Relaxed point defects in AgInSeS (I212121)

Each is one defect in a periodic cell, named by the atoms that it adds and removes. Nearby atoms may have rearranged, and its site needn't be the most stable one. Unless it was free, the lattice is the bulk crystal's, which may come from another functional.

One S vacancy (Ag12In12S11Se12, charge +2), relaxed in r2SCAN+rVV10:
47
Lattice="-2.9377 -9.122 -5.7722 2.9377 -9.122 5.7722 -11.7509 0 0" pbc="T T T"
Ag -8.525 -7.565 -4.656
Ag -2.521 -7.491 -4.632
In -11.681 -10.731 -4.347
In -5.777 -10.725 -4.325
Se -4.341 -8.972 -3.079
Se -10.349 -8.945 -3.043
Se -7.389 -12.179 -2.875
Se -7.426 -6.032 -2.821
Se -1.452 -5.956 -2.808
Se -1.571 -11.897 -2.682
In -12.409 -14.12 -1.929
Ag -8.539 -10.15 -1.741
In -5.905 -13.753 -1.467
In -5.87 -7.615 -1.498
In -11.88 -7.688 -1.366
Ag -9.194 -4.497 -1.348
Ag -3.466 -10.468 -1.162
Ag -3.066 -4.504 -1.094
S -7.35 -15.25 -0.078
S -7.435 -3.08 -0.063
S -4.402 -12.434 -0.005
S -7.187 -9.105 0.014
S -1.628 -9.104 -0.025
S -10.283 -6.314 0.004
S -4.404 -6.276 -0.003
S -10.282 -0.285 -0.001
S -4.405 -0.32 -0.002
S -1.46 -15.249 0.069
S -1.371 -3.081 0.064
Ag -5.354 -10.471 1.147
Ag -5.736 -4.503 1.091
In -8.681 -7.692 1.364
Ag 0.383 -4.494 1.364
In -2.901 -13.751 1.463
In -2.943 -7.618 1.493
Ag -0.275 -10.15 1.725
In -8.15 -14.121 1.918
Se -7.229 -11.906 2.683
Se -7.356 -5.959 2.802
Se -1.385 -6.038 2.817
Se -1.413 -12.182 2.871
Se 1.54 -8.96 3.036
Se -4.47 -8.983 3.069
In -8.873 -10.74 4.343
In -3.028 -10.73 4.319
Ag -0.275 -7.575 4.643
Ag -6.285 -7.502 4.619

One S vacancy (Ag12In12S11Se12, charge -2), relaxed in r2SCAN+rVV10:
47
Lattice="-2.9377 -9.122 -5.7722 2.9377 -9.122 5.7722 -11.7509 0 0" pbc="T T T"
Ag -8.918 -7.633 -4.463
Ag -2.885 -7.347 -4.525
In -11.773 -10.599 -4.402
In -5.922 -10.607 -4.286
Se -1.64 -12.114 -3.123
Se -4.355 -9.052 -2.924
Se -7.384 -6.071 -2.859
Se -13.086 -5.934 -2.918
Se -7.425 -12.14 -2.759
Se -10.209 -9.312 -2.769
In -11.772 -7.646 -1.502
In -5.89 -13.749 -1.385
In -5.951 -7.684 -1.404
In -11.67 -13.104 -1.306
Ag -2.911 -10.621 -1.275
Ag -3.016 -4.622 -1.288
Ag -8.77 -4.592 -1.048
Ag -9.283 -11.3 -0.947
S -1.441 -14.981 -0.15
S -7.474 -9.128 -0.065
S -10.28 -18.212 -0.004
S -4.405 -12.274 -0.003
S -10.281 -6.298 -0.002
S -4.406 -6.29 0
S -7.219 -2.879 0.032
S -1.59 -2.881 -0.036
S -4.405 -0.049 -0.003
S -7.37 -14.983 0.142
S -1.337 -9.132 0.06
Ag -11.269 -11.31 0.941
Ag -0.042 -4.594 1.044
In -8.89 -13.107 1.301
Ag -5.901 -10.619 1.264
Ag -5.794 -4.617 1.285
In -2.92 -13.749 1.379
In -2.858 -7.684 1.4
In -8.789 -7.643 1.501
Se -1.381 -12.144 2.753
Se 1.401 -9.315 2.762
Se -4.452 -9.058 2.917
Se -1.425 -6.074 2.857
Se -7.473 -5.932 2.916
Se -7.167 -12.114 3.115
In -2.884 -10.611 4.28
In -8.787 -10.602 4.397
Ag 0.115 -7.638 4.455
Ag -5.918 -7.355 4.512

One S vacancy (Ag12In12S11Se12, charge +1, atomic moments summing to 0.6 μB), loosely relaxed in r2SCAN+rVV10:
47
Lattice="-2.9377 -9.122 -5.7722 2.9377 -9.122 5.7722 -11.7509 0 0" pbc="T T T"
Ag -8.481 -7.563 -4.684
Ag -2.498 -7.463 -4.63
In -11.706 -10.735 -4.323
In -5.758 -10.733 -4.306
Se -4.334 -8.965 -3.077
Se -10.374 -8.901 -3.065
Se -7.401 -12.159 -2.865
Se -7.419 -6.013 -2.83
Se -1.452 -5.939 -2.799
Se -1.503 -11.886 -2.611
In -12.631 -14.317 -2.112
Ag -8.572 -10.099 -1.764
In -5.941 -13.76 -1.455
In -5.862 -7.6 -1.504
In -11.918 -7.673 -1.352
Ag -9.208 -4.454 -1.395
Ag -3.473 -10.483 -1.165
Ag -3.056 -4.499 -1.11
S -7.335 -15.277 -0.095
S -7.456 -3.079 -0.062
S -4.403 -12.457 -0.004
S -7.175 -9.113 -0.009
S -1.635 -9.116 -0.001
S -10.284 -6.301 0.001
S -4.402 -6.26 0.001
S -4.407 -0.361 0.001
S -10.279 -0.273 0
S -1.477 -15.277 0.084
S -1.354 -3.073 0.06
Ag -5.346 -10.486 1.149
Ag -5.747 -4.498 1.111
In -8.643 -7.673 1.347
In -2.864 -13.757 1.449
Ag 0.391 -4.449 1.396
In -2.943 -7.607 1.502
Ag -0.244 -10.1 1.754
In -7.928 -14.32 2.102
Se -7.303 -11.889 2.608
Se -1.388 -6.019 2.827
Se -7.357 -5.942 2.794
Se -1.404 -12.163 2.863
Se -4.473 -8.978 3.068
Se -10.185 -8.911 3.056
In -8.845 -10.737 4.321
In -3.049 -10.741 4.303
Ag -6.307 -7.477 4.613
Ag -0.32 -7.58 4.673

One S vacancy (Ag12In12S11Se12, charge -1, atomic moments summing to 0.7 μB), loosely relaxed in r2SCAN+rVV10:
47
Lattice="-2.9377 -9.122 -5.7722 2.9377 -9.122 5.7722 -11.7509 0 0" pbc="T T T"
Ag -2.88 -7.419 -4.559
Ag -8.868 -7.603 -4.476
In -11.731 -10.618 -4.378
In -5.928 -10.606 -4.275
Se -1.563 -12.124 -3.014
Se -4.363 -9.059 -2.915
Se -7.374 -6.058 -2.857
Se -13.159 -5.941 -2.939
Se -7.422 -12.13 -2.761
Se -10.18 -9.282 -2.755
In -11.766 -7.603 -1.513
In -5.898 -13.743 -1.394
In -5.948 -7.672 -1.398
In -11.631 -13.222 -1.277
Ag -2.944 -10.603 -1.245
Ag -3.034 -4.581 -1.249
Ag -8.815 -4.553 -1.103
Ag -9.309 -11.28 -0.954
S -1.414 -14.994 -0.133
S -4.404 -12.285 -0.002
S -7.485 -9.094 -0.04
S -1.326 -9.098 0.033
S -10.282 -6.259 0
S -4.405 -6.279 0.002
S -7.245 -2.901 -0.013
S -1.566 -2.899 0.009
S -10.28 -0.056 -0.003
S -4.405 -0.057 -0.004
S -7.398 -14.995 0.123
Ag -11.25 -11.29 0.947
Ag 0.004 -4.549 1.099
Ag -5.869 -10.599 1.23
Ag -5.774 -4.575 1.249
In -8.929 -13.223 1.275
In -2.91 -13.742 1.392
In -2.859 -7.675 1.396
In -8.796 -7.601 1.511
Se 1.375 -9.289 2.747
Se -1.386 -12.134 2.759
Se -4.443 -9.066 2.907
Se -1.434 -6.06 2.853
Se -7.402 -5.941 2.937
Se -7.242 -12.125 3.007
In -2.88 -10.611 4.271
In -8.825 -10.623 4.375
Ag 0.067 -7.613 4.46
Ag -5.924 -7.429 4.542

One Se vacancy (Ag12In12S12Se11, charge +2), relaxed in r2SCAN+rVV10:
47
Lattice="-2.9377 -9.122 -5.7722 2.9377 -9.122 5.7722 -11.7509 0 0" pbc="T T T"
Ag -2.847 -7.676 -4.729
In -5.81 -10.711 -4.345
Se -4.384 -9.045 -2.986
Se -13.268 -6.133 -2.997
Se -7.384 -12.137 -2.865
Se -7.441 -5.969 -2.82
Se -1.512 -11.953 -2.608
In -5.878 -13.722 -1.489
In -5.923 -7.585 -1.504
In -11.772 -13.732 -1.425
Ag -3.008 -4.566 -1.284
Ag -8.901 -4.287 -1.218
Ag -3.31 -10.411 -1.054
In -12.135 -7.159 -0.995
Ag -8.538 -10.889 -0.86
S -4.309 -6.338 -0.077
S -10.301 -0.287 -0.107
S -7.301 -15.183 -0.034
S -1.479 -15.147 0.007
S -10.276 -12.377 0.043
S -4.384 -12.378 -0.02
S -7.368 -8.949 -0.002
S -10.183 -6.132 -0.008
S -1.435 -3.023 -0.028
S -4.426 -0.24 0.016
S -1.474 -9.049 0.065
S -7.136 -3.056 0.1
Ag -5.386 -16.462 0.951
Ag -5.729 -10.575 1.038
In -9.215 -2.186 0.981
Ag 0.185 -10.599 1.198
Ag -5.569 -4.707 1.254
Ag 0.299 -4.35 1.304
In -8.701 -13.743 1.425
In -2.884 -13.7 1.474
In -8.805 -7.612 1.519
In -2.984 -7.677 1.561
Se -7.31 -12.057 2.776
Se -1.388 -12.107 2.829
Se -1.401 -6.017 2.76
Se 1.308 -8.989 2.944
Se -7.29 -6.026 2.856
Se -4.554 -9.135 2.963
In -8.974 -10.667 4.201
In -2.966 -10.676 4.28
Ag -6.051 -7.557 4.615
Ag -0.271 -7.493 4.639

One Se vacancy (Ag12In12S12Se11, charge -2), relaxed in r2SCAN+rVV10:
47
Lattice="-2.9377 -9.122 -5.7722 2.9377 -9.122 5.7722 -11.7509 0 0" pbc="T T T"
Ag -2.707 -7.461 -4.592
In -11.144 -10.345 -4.379
In -5.896 -10.648 -4.316
Ag -9.377 -8.265 -4.032
Se -7.504 -6.312 -3.023
Se -12.983 -11.868 -2.908
Se -4.347 -9.076 -2.943
Se -13.023 -6.222 -2.75
Se -7.485 -11.992 -2.731
Ag -9.427 -10.012 -1.67
In -11.771 -13.61 -1.483
In -6.014 -13.713 -1.374
In -11.249 -7.926 -1.446
In -5.929 -7.658 -1.438
Ag -8.942 -4.68 -1.341
Ag -2.962 -4.676 -1.311
Ag -2.964 -10.626 -1.234
S -7.309 -3.102 -0.214
S -1.456 -15.106 -0.055
S -10.147 -12.263 -0.133
S -4.424 -12.314 -0.011
S -7.449 -9.062 -0.045
S -1.452 -9.003 0.001
S -4.455 -6.246 0.006
S -1.548 -2.972 -0.007
S -10.283 -0.241 0.077
S -4.511 -0.137 0.058
S -7.286 -15.221 0.159
S -10.322 -6.119 0.18
Ag 0.141 -10.641 1.128
Ag -5.788 -10.54 1.23
Ag -5.73 -4.417 1.236
Ag 0.2 -4.267 1.348
In -3.005 -13.795 1.42
In -8.845 -13.722 1.447
In -2.881 -7.618 1.418
In -8.788 -7.56 1.472
Se -1.396 -12.241 2.756
Se -7.34 -12.121 2.841
Se -1.479 -5.932 2.845
Se 1.408 -9.094 2.909
Se -7.249 -6.04 2.895
Se -4.415 -9.066 2.959
In -2.899 -10.739 4.27
In -8.84 -10.636 4.374
Ag -0.187 -7.579 4.531
Ag -6.036 -7.579 4.677

One Se vacancy (Ag12In12S12Se11, charge -1, atomic moments summing to 0.7 μB), relaxed in r2SCAN+rVV10:
47
Lattice="-2.9377 -9.122 -5.7722 2.9377 -9.122 5.7722 -11.7509 0 0" pbc="T T T"
S -7.521 -9.22 -5.65
Ag -2.714 -7.49 -4.577
In -5.918 -10.646 -4.309
In -11.23 -10.454 -4.218
Ag -9.38 -8.221 -3.965
Se -7.524 -6.237 -2.966
Se -13.045 -11.971 -2.892
Se -4.367 -9.076 -2.943
Se -7.479 -12.044 -2.753
Se -13.058 -6.146 -2.784
Ag -9.436 -10.04 -1.807
In -11.303 -7.819 -1.577
In -11.755 -13.666 -1.45
In -5.987 -13.743 -1.389
In -5.959 -7.665 -1.449
Ag -2.997 -4.625 -1.291
Ag -2.99 -10.623 -1.245
Ag -8.917 -4.592 -1.24
S -10.156 -12.234 -0.15
S -7.529 -9.092 -0.108
S -1.368 -9.011 -0.1
S -7.288 -3.025 -0.101
S -1.464 -15.126 -0.024
S -4.426 -12.318 -0.021
S -4.433 -6.287 -0.022
S -1.539 -2.943 -0.001
S -10.307 -6.181 0.122
S -10.18 -0.223 0.128
S -7.281 -15.213 0.174
Ag 0.164 -10.602 1.151
Ag -5.829 -10.53 1.174
Ag -5.697 -4.49 1.209
Ag 0.18 -4.342 1.281
In -3.005 -13.779 1.428
In -8.815 -13.661 1.433
In -2.819 -7.64 1.358
In -8.8 -7.607 1.487
Se -1.41 -12.203 2.772
Se -1.456 -5.968 2.827
Se -7.3 -12.098 2.865
Se -4.395 -9.067 2.877
Se -7.251 -6.071 2.883
Se 1.426 -9.106 2.983
In -2.916 -10.695 4.273
In -8.773 -10.63 4.428
Ag -5.967 -7.583 4.644
Ag -0.222 -7.583 4.565

One Ag vacancy (Ag11In12S12Se12, charge -1), relaxed in r2SCAN+rVV10:
47
Lattice="-2.9377 -9.122 -5.7722 2.9377 -9.122 5.7722 -11.7509 0 0" pbc="T T T"
S -13.335 -9.273 -5.635
Ag -8.594 -7.516 -4.6
In -11.745 -10.657 -4.351
In -5.776 -10.658 -4.316
Se -4.306 -8.94 -3.093
Se -10.229 -9.07 -2.96
Se -1.611 -6.222 -3.012
Se -7.361 -12.082 -2.829
Se -1.509 -12.098 -2.792
Se -7.392 -5.991 -2.805
In -5.876 -7.656 -1.504
In -11.843 -7.638 -1.497
In -11.844 -13.764 -1.404
In -5.923 -13.729 -1.445
Ag -3.242 -10.492 -1.281
Ag -2.99 -4.627 -1.328
Ag -9.012 -10.579 -1.183
Ag -9.053 -4.492 -1.159
S -7.363 -15.159 -0.011
S -10.274 -12.385 -0.013
S -4.391 -12.356 -0.025
S -7.32 -9.062 -0.017
S -1.484 -9.094 -0.002
S -10.315 -6.319 -0.003
S -4.392 -6.287 -0.009
S -7.345 -2.999 0.011
S -1.482 -3.013 -0.037
S -4.387 -0.206 -0.007
S -1.376 -15.205 0.13
Ag -5.668 -10.581 1.191
Ag 0.217 -10.581 1.186
Ag -5.674 -4.512 1.204
Ag 0.209 -4.474 1.184
In -2.877 -13.737 1.418
In -8.836 -13.777 1.488
In -2.906 -7.657 1.459
In -8.77 -7.65 1.451
Se -7.326 -12.122 2.801
Se -1.418 -12.113 2.824
Se -7.311 -6.024 2.836
Se -1.417 -6.037 2.832
Se -4.465 -9.062 2.989
Se 1.437 -9.069 2.971
In -2.962 -10.693 4.33
In -8.798 -10.658 4.372
Ag -6.154 -7.589 4.653
Ag -0.126 -7.473 4.664

One In vacancy (Ag12In11S12Se12, charge -3), loosely relaxed in r2SCAN+rVV10:
47
Lattice="-2.9377 -9.122 -5.7722 2.9377 -9.122 5.7722 -11.7509 0 0" pbc="T T T"
Ag -8.563 -7.529 -4.709
Ag -2.744 -7.508 -4.489
In -11.713 -10.689 -4.315
In -5.859 -10.687 -4.323
Se -10.242 -9.012 -3.006
Se -4.399 -9.075 -2.927
Se -7.379 -6.038 -2.861
Se -7.396 -12.113 -2.806
Se -1.533 -12.115 -2.817
Se -1.486 -5.982 -2.746
In -5.795 -13.785 -1.55
In -11.791 -13.748 -1.463
In -11.852 -7.735 -1.363
In -5.835 -7.528 -1.35
Ag -9.044 -10.564 -1.219
Ag -8.999 -4.491 -1.218
Ag -3.05 -10.476 -1.066
Ag -3.358 -4.561 -1.017
S -4.374 -0.248 -0.068
S -1.487 -15.171 -0.007
S -7.352 -15.135 -0.042
S -10.27 -12.401 0.005
S -4.43 -12.336 -0.001
S -7.361 -9.067 -0.024
S -10.281 -6.267 -0.006
S -7.326 -3.005 0.026
S -1.47 -3.016 0.005
S -10.291 -0.182 0.018
S -1.483 -8.978 0.125
S -4.298 -6.489 0.179
Ag -5.525 -4.542 1.026
Ag 0.163 -10.55 1.056
Ag -5.558 -10.424 1.278
In -2.894 -13.674 1.438
In -8.78 -7.639 1.442
Ag 0.013 -4.665 1.406
In -8.742 -13.761 1.469
Se -1.704 -6.21 2.646
Se -7.292 -12.057 2.793
Se -4.195 -8.893 2.806
Se -7.28 -6.029 2.816
Se -1.407 -12.12 2.86
Se 1.41 -9.06 2.963
In -3.1 -10.614 4.229
In -8.87 -10.679 4.339
Ag -5.901 -7.722 4.419
Ag -0.343 -7.389 4.479

One In vacancy (Ag12In11S12Se12, charge -2, atomic moments summing to 0.7 μB), loosely relaxed in r2SCAN+rVV10:
47
Lattice="-2.9377 -9.122 -5.7722 2.9377 -9.122 5.7722 -11.7509 0 0" pbc="T T T"
Ag -8.617 -7.562 -4.661
Ag -2.786 -7.518 -4.447
In -11.729 -10.677 -4.31
In -5.859 -10.679 -4.321
Se -10.256 -9.029 -2.976
Se -1.549 -12.173 -2.858
Se -7.416 -12.148 -2.861
Se -4.388 -9.095 -2.913
Se -7.384 -6.059 -2.866
Se -1.482 -5.971 -2.76
In -5.839 -13.773 -1.54
In -11.77 -13.737 -1.446
In -11.88 -7.729 -1.354
In -5.814 -7.518 -1.361
Ag -8.968 -10.574 -1.244
Ag -8.932 -4.531 -1.201
Ag -2.975 -10.515 -1.098
Ag -3.329 -4.558 -1.073
S -4.334 -0.185 -0.069
S -7.343 -15.128 -0.026
S -1.484 -15.147 0.007
S -10.248 -12.377 0
S -4.43 -12.322 -0.023
S -7.332 -9.055 -0.015
S -10.292 -6.257 0.009
S -1.468 -3.035 0.028
S -7.325 -2.924 -0.025
S -10.292 -0.154 0.017
S -1.507 -8.972 0.147
S -4.3 -6.442 0.152
Ag 0.138 -10.551 1.035
Ag -5.626 -4.547 0.957
Ag -5.563 -10.451 1.301
In -2.922 -13.671 1.446
In -8.775 -7.65 1.445
Ag -0.076 -4.772 1.435
In -8.73 -13.731 1.469
Se -1.781 -6.323 2.681
Se -7.251 -12.059 2.831
Se -1.417 -12.103 2.841
Se -4.231 -8.83 2.826
Se -7.275 -6.027 2.816
Se 1.418 -9.093 2.946
In -3.016 -10.553 4.233
In -8.861 -10.689 4.357
Ag -5.911 -7.686 4.449
Ag -0.262 -7.38 4.447

One interstitial S atom (Ag12In12S13Se12, charge -2), relaxed in r2SCAN+rVV10:
49
Lattice="-2.9377 -9.122 -5.7722 2.9377 -9.122 5.7722 -11.7509 0 0" pbc="T T T"
In -6.019 -10.936 -4.558
Ag -8.459 -7.413 -4.452
Ag -2.986 -7.579 -4.45
In -11.909 -10.544 -4.26
Se -4.466 -9.308 -3.092
Se -10.278 -8.995 -2.966
Se -1.512 -6.049 -2.888
Se -1.591 -12.051 -2.683
Se -7.275 -5.991 -2.636
Se -7.329 -11.819 -2.372
Ag -2.762 -4.124 -1.779
In -5.961 -13.77 -1.496
In -5.844 -7.861 -1.47
In -11.856 -13.754 -1.444
In -11.84 -7.628 -1.418
Ag -9.155 -4.464 -1.213
Ag -9.303 -10.48 -1.071
Ag -3.303 -10.542 -1.085
S -1.536 -15.22 -0.053
S -1.127 -2.898 -0.096
S -10.282 -18.201 0.001
S -7.278 -15.22 0.042
S -10.289 -12.495 0.011
S -4.401 -12.521 -0.012
S -7.398 -9.152 0.025
S -1.411 -9.162 -0.03
S -4.385 -6.613 -0.032
S -10.289 -6.306 0.008
S -4.413 -3.552 0.012
S -4.407 -0.03 -0.009
S -7.7 -2.891 0.079
Ag -5.508 -10.549 1.059
Ag 0.48 -10.471 1.092
Ag 0.323 -4.451 1.216
In -8.7 -13.753 1.441
In -8.715 -7.618 1.418
In -2.854 -13.771 1.484
In -2.974 -7.865 1.45
Ag -6.083 -4.055 1.808
Se -1.475 -11.841 2.387
Se -1.546 -5.996 2.624
Se -7.213 -12.051 2.678
Se -7.282 -6.039 2.884
Se 1.482 -8.991 2.97
Se -4.349 -9.314 3.072
In -8.647 -10.552 4.263
Ag -5.819 -7.593 4.443
Ag -0.348 -7.417 4.432
In -2.795 -10.941 4.551

One interstitial S atom (Ag12In12S13Se12, charge -1, atomic moments summing to 0.7 μB), relaxed in r2SCAN+rVV10:
49
Lattice="-2.9377 -9.122 -5.7722 2.9377 -9.122 5.7722 -11.7509 0 0" pbc="T T T"
In -5.977 -10.806 -4.51
Ag -2.914 -7.582 -4.498
Ag -8.514 -7.394 -4.438
In -11.866 -10.589 -4.26
Se -4.427 -9.247 -3.045
Se -10.268 -9.016 -2.964
Se -1.499 -6.056 -2.877
Se -1.583 -12.055 -2.69
Se -7.3 -5.966 -2.649
Se -7.393 -11.901 -2.472
Ag -2.858 -4.314 -1.582
In -5.961 -13.774 -1.488
In -5.85 -7.788 -1.467
In -11.855 -13.75 -1.437
In -11.827 -7.655 -1.416
Ag -9.163 -4.468 -1.208
Ag -3.294 -10.562 -1.078
Ag -9.254 -10.482 -1.053
S -1.193 -2.939 -0.066
S -4.402 -18.21 -0.01
S -7.307 -15.221 0.02
S -1.511 -15.218 -0.034
S -10.283 -12.483 0.004
S -4.405 -12.518 -0.006
S -1.445 -9.152 -0.02
S -7.362 -9.138 0.009
S -4.384 -6.502 -0.03
S -10.287 -6.318 0.007
S -4.421 -3.403 0.02
S -7.641 -2.917 0.044
S -10.289 -0.051 -0.004
Ag -5.523 -10.564 1.059
Ag 0.426 -10.488 1.067
Ag 0.345 -4.453 1.212
In -8.703 -13.749 1.435
In -2.953 -7.786 1.443
In -8.725 -7.645 1.415
In -2.855 -13.771 1.479
Ag -6.019 -4.205 1.647
Se -1.397 -11.938 2.499
Se -1.517 -5.964 2.637
Se -7.221 -12.059 2.688
Se -7.298 -6.049 2.878
Se -4.374 -9.251 3.02
Se 1.469 -9.018 2.956
In -8.703 -10.607 4.257
Ag -0.29 -7.399 4.409
In -2.829 -10.809 4.499
Ag -5.888 -7.61 4.484

One interstitial Se atom (Ag12In12S12Se13, charge -2), relaxed in r2SCAN+rVV10:
49
Lattice="-2.9377 -9.122 -5.7722 2.9377 -9.122 5.7722 -11.7509 0 0" pbc="T T T"
Ag -8.558 -7.523 -4.731
Ag -2.68 -7.582 -4.577
In -5.825 -11.135 -4.455
In -11.739 -10.635 -4.305
Se -4.304 -9.33 -3.305
Se -10.198 -9.048 -2.952
Se -13.146 -6.047 -2.884
Se -1.54 -12.076 -2.811
Se -7.325 -6.237 -2.809
Se -7.204 -11.281 -2.057
In -5.922 -13.615 -1.794
In -6.032 -8.283 -1.655
In -11.86 -13.683 -1.368
In -11.745 -7.649 -1.425
Ag -3.232 -4.761 -1.344
Ag -8.908 -4.589 -1.306
Ag -3.192 -10.502 -1.198
Ag -9.46 -10.469 -0.819
S -4.444 -6.861 -0.444
S -1.235 -3.046 -0.379
S -7.221 -15.086 -0.16
S -4.31 -12.479 -0.111
S -1.456 -15.217 0.047
S -1.403 -9.113 -0.01
S -10.312 -6.19 0.007
S -7.421 -2.98 0.005
S -4.462 -0.435 0.092
S -7.55 -9.038 0.223
S -10.444 -12.449 0.268
Ag -5.521 -10.535 0.929
In -2.864 -7.515 1.328
Se -3.729 -4.502 1.348
Ag 0.002 -4.498 1.271
In -8.617 -13.748 1.39
Ag 0.254 -10.409 1.376
In -2.935 -13.805 1.479
In -8.777 -7.394 1.544
Ag -6.033 -3.42 2.08
Se -7.052 -12.117 2.643
Se -1.466 -12.14 2.826
Se -4.404 -9.048 2.83
Se -7.245 -5.781 2.872
Se -1.222 -6.273 2.959
Se 1.557 -8.947 3.093
In -8.589 -10.672 4.168
In -3.043 -10.696 4.286
Ag -5.934 -7.466 4.439
Ag -0.224 -7.736 4.855
S -7.194 -9.244 5.672

One interstitial Se atom (Ag12In12S12Se13, charge -1, atomic moments summing to 0.7 μB), relaxed in r2SCAN+rVV10:
49
Lattice="-2.9377 -9.122 -5.7722 2.9377 -9.122 5.7722 -11.7509 0 0" pbc="T T T"
Ag -8.527 -7.53 -4.665
Ag -2.702 -7.554 -4.566
In -5.814 -10.983 -4.409
In -11.783 -10.623 -4.306
Se -4.342 -9.25 -3.159
Se -10.209 -9.053 -2.968
Se -13.157 -6.036 -2.876
Se -1.549 -12.097 -2.807
Se -7.342 -6.102 -2.814
Se -7.307 -11.524 -1.987
In -5.93 -13.747 -1.728
In -5.943 -7.934 -1.598
In -11.853 -13.742 -1.423
In -11.762 -7.66 -1.447
Ag -9.016 -4.526 -1.286
Ag -3.207 -10.562 -1.172
Ag -3.064 -4.64 -1.239
Ag -9.499 -10.467 -0.853
S -4.281 -6.692 -0.299
S -1.226 -2.972 -0.292
S -7.244 -15.188 -0.121
S -4.326 -12.527 -0.121
S -1.472 -15.242 0.008
S -1.37 -9.198 -0.045
S -10.298 -6.239 -0.017
S -7.465 -2.982 0.018
S -7.433 -9.058 0.065
S -4.445 -0.375 0.069
S -10.448 -12.5 0.219
Ag -5.492 -10.565 0.91
Ag 0.096 -4.492 1.213
Se -3.856 -4.26 1.323
In -8.627 -13.768 1.368
In -2.873 -13.772 1.447
Ag 0.279 -10.494 1.363
In -2.81 -7.73 1.376
In -8.727 -7.475 1.446
Ag -6.183 -3.412 2.153
Se -7.083 -12.104 2.605
Se -1.421 -12.144 2.846
Se -7.235 -5.863 2.823
Se -4.419 -9.13 2.867
Se -1.277 -6.24 2.851
Se -10.18 -8.959 3.01
In -8.601 -10.669 4.14
In -3.02 -10.75 4.331
Ag -5.976 -7.513 4.445
Ag -0.235 -7.703 4.74
S -7.259 -9.245 5.693

One interstitial Ag atom (Ag13In12S12Se12, charge +1), loosely relaxed in r2SCAN+rVV10:
49
Lattice="-2.9377 -9.122 -5.7722 2.9377 -9.122 5.7722 -11.7509 0 0" pbc="T T T"
Ag -8.577 -7.48 -4.551
Ag -2.703 -7.516 -4.642
In -11.704 -10.71 -4.294
In -5.836 -10.563 -4.301
Se -10.229 -9.049 -2.979
Se -4.325 -8.997 -2.949
Se -1.553 -12.122 -2.836
Se -7.409 -5.963 -2.772
Se -1.544 -6.039 -2.799
Se -7.394 -12.038 -2.736
In -11.821 -13.745 -1.493
In -11.801 -7.665 -1.463
In -5.977 -7.659 -1.482
In -5.928 -13.745 -1.306
Ag -3.202 -4.507 -1.292
Ag -3.145 -10.588 -1.223
Ag -9.208 -10.497 -1.066
Ag -9.092 -4.487 -1.128
S -1.505 -2.902 -0.057
S -7.384 -15.208 0.035
S -1.468 -15.151 0.011
S -10.272 -12.458 -0.027
S -4.377 -12.366 0.018
S -7.374 -9.1 -0.021
S -1.449 -9.139 -0.019
S -4.39 -6.384 0.009
S -10.343 -6.293 0.021
S -7.36 -3.033 0.014
S -10.293 -0.253 0.023
S -4.49 -0.219 0.029
Ag -5.666 -10.555 1.15
Ag 0.295 -10.595 1.092
Ag -5.7 -4.521 1.206
Ag 0.082 -4.513 1.199
In -8.78 -7.632 1.426
In -8.785 -13.753 1.492
In -2.879 -13.724 1.483
In -2.891 -7.809 1.482
Ag -2.932 -4.574 1.479
Se -7.26 -12.12 2.777
Se -1.412 -12.04 2.767
Se -7.296 -6.046 2.815
Se 1.418 -9.073 2.92
Se -1.4 -6.172 2.946
Se -4.513 -9.09 3.003
In -8.793 -10.662 4.241
In -3.015 -10.728 4.318
Ag -6.135 -7.555 4.628
Ag -0.046 -7.7 4.735

One interstitial In atom (Ag12In13S12Se12, charge +3), loosely relaxed in r2SCAN+rVV10:
49
Lattice="-2.9377 -9.122 -5.7722 2.9377 -9.122 5.7722 -11.7509 0 0" pbc="T T T"
Ag -8.56 -7.428 -4.484
In -11.685 -10.712 -4.263
In -5.829 -10.345 -4.305
Se -10.2 -9.049 -2.975
Se -7.267 -12.155 -2.865
Se -4.302 -8.888 -2.901
Se -1.558 -12.053 -2.772
Se -1.53 -6.112 -2.835
Se -7.445 -5.877 -2.727
In -11.833 -13.724 -1.498
In -11.801 -7.712 -1.455
In -6.054 -7.616 -1.488
Ag -3.096 -4.507 -1.524
Ag -3.216 -10.542 -1.208
In -5.932 -13.774 -1.141
Ag -9.155 -10.507 -1.101
Ag -9.154 -4.465 -1.05
S -10.189 -12.479 -0.095
S -1.514 -15.118 -0.014
S -4.373 -12.342 0.045
S -1.422 -9.21 -0.005
S -7.352 -9.103 -0.009
S -4.288 -6.386 0.032
S -10.365 -6.332 0.031
S -7.364 -3.059 0.049
S -1.535 -2.877 0.036
S -4.525 -0.138 0.007
S -7.421 -15.267 0.062
S -10.365 -0.306 0.091
Ag 0.202 -16.595 1.036
Ag 0.355 -10.677 1.044
Ag 0.382 -4.371 1.113
Ag -5.651 -10.538 1.19
Ag -5.856 -4.683 1.215
In -2.943 -4.582 1.268
In -8.811 -7.666 1.436
In -8.791 -13.767 1.506
In -2.874 -13.71 1.512
In -2.88 -7.986 1.526
Se -7.239 -12.158 2.778
Se -1.43 -11.974 2.755
Se 1.372 -9.129 2.911
Se -7.337 -6.113 2.862
Se -1.501 -6.073 2.85
Se -4.563 -9.086 3.085
In -8.736 -10.639 4.167
In -3.045 -10.749 4.357
Ag -0.007 -7.688 4.694
Ag -6.237 -7.592 4.711
